Relaxed crystal structures

Na3Sn5 (I4/mmm), relaxed in r2SCAN:
{"group": "I4/mmm", "cell": {"a": 6.494, "c": 9.813}, "sites": [["Na", "2a", 0, 0, 0], ["Na", "4c", 0, 0.5, 0], ["Sn", "2b", 0, 0, 0.5], ["Sn", "8f", 0.25, 0.25, 0.25]]}

Na2Sn3 (P4132), relaxed in r2SCAN:
{"group": "P4_132", "cell": {"a": 8.37}, "sites": [["Na", "8c", 0.0045, 0.0045, 0.0045], ["Sn", "12d", 0.125, 0.1396, 0.3896]]}

Na2In3 (P4132), relaxed in r2SCAN:
{"group": "P4_132", "cell": {"a": 8.336}, "sites": [["Na", "8c", -0.0006, -0.0006, -0.0006], ["In", "12d", 0.125, 0.1312, 0.3812]]}

NaSn3 (I4132), relaxed in r2SCAN:
{"group": "I4_132", "cell": {"a": 9.548}, "sites": [["Na", "8b", 0.875, 0.875, 0.875], ["Sn", "24g", 0.125, 0.1187, 0.3687]]}

NaSn (I41/amd), relaxed in r2SCAN:
{"group": "I4_1/amd", "origin": 1, "cell": {"a": 4.805, "c": 9.075}, "sites": [["Na", "4a", 0, 0, 0], ["Sn", "4b", 0, 0, 0.5]]}

Na2LiSn2 (I41/a), relaxed in r2SCAN:
{"group": "I4_1/a", "origin": 1, "cell": {"a": 11.822, "c": 6.868}, "sites": [["Li", "4a", 0, 0, 0], ["Li", "4b", 0, 0, 0.5], ["Na", "16f", 0.1872, 0.1003, 0.2524], ["Sn", "16f", 0.184, 0.0959, 0.7609]]}

Na4AgSn4 (I41/a), relaxed in r2SCAN:
{"group": "I4_1/a", "origin": 1, "cell": {"a": 11.692, "c": 6.896}, "sites": [["Ag", "4b", 0, 0, 0.5], ["Na", "16f", 0.1557, 0.0914, 0.19], ["Sn", "16f", 0.1807, 0.1187, 0.6952]]}

Na2PdSn2 (I41/a), relaxed in r2SCAN:
{"group": "I4_1/a", "origin": 1, "cell": {"a": 11.746, "c": 6.557}, "sites": [["Pd", "4a", 0, 0, 0], ["Pd", "4b", 0, 0, 0.5], ["Na", "16f", 0.1874, 0.1025, 0.255], ["Sn", "16f", 0.1685, 0.0837, 0.7624]]}

Na2AgSn2 (I41/a), relaxed in r2SCAN:
{"group": "I4_1/a", "origin": 1, "cell": {"a": 11.969, "c": 6.653}, "sites": [["Ag", "4a", 0, 0, 0], ["Ag", "4b", 0, 0, 0.5], ["Na", "16f", 0.1855, 0.0995, 0.2556], ["Sn", "16f", 0.1813, 0.0926, 0.7626]]}
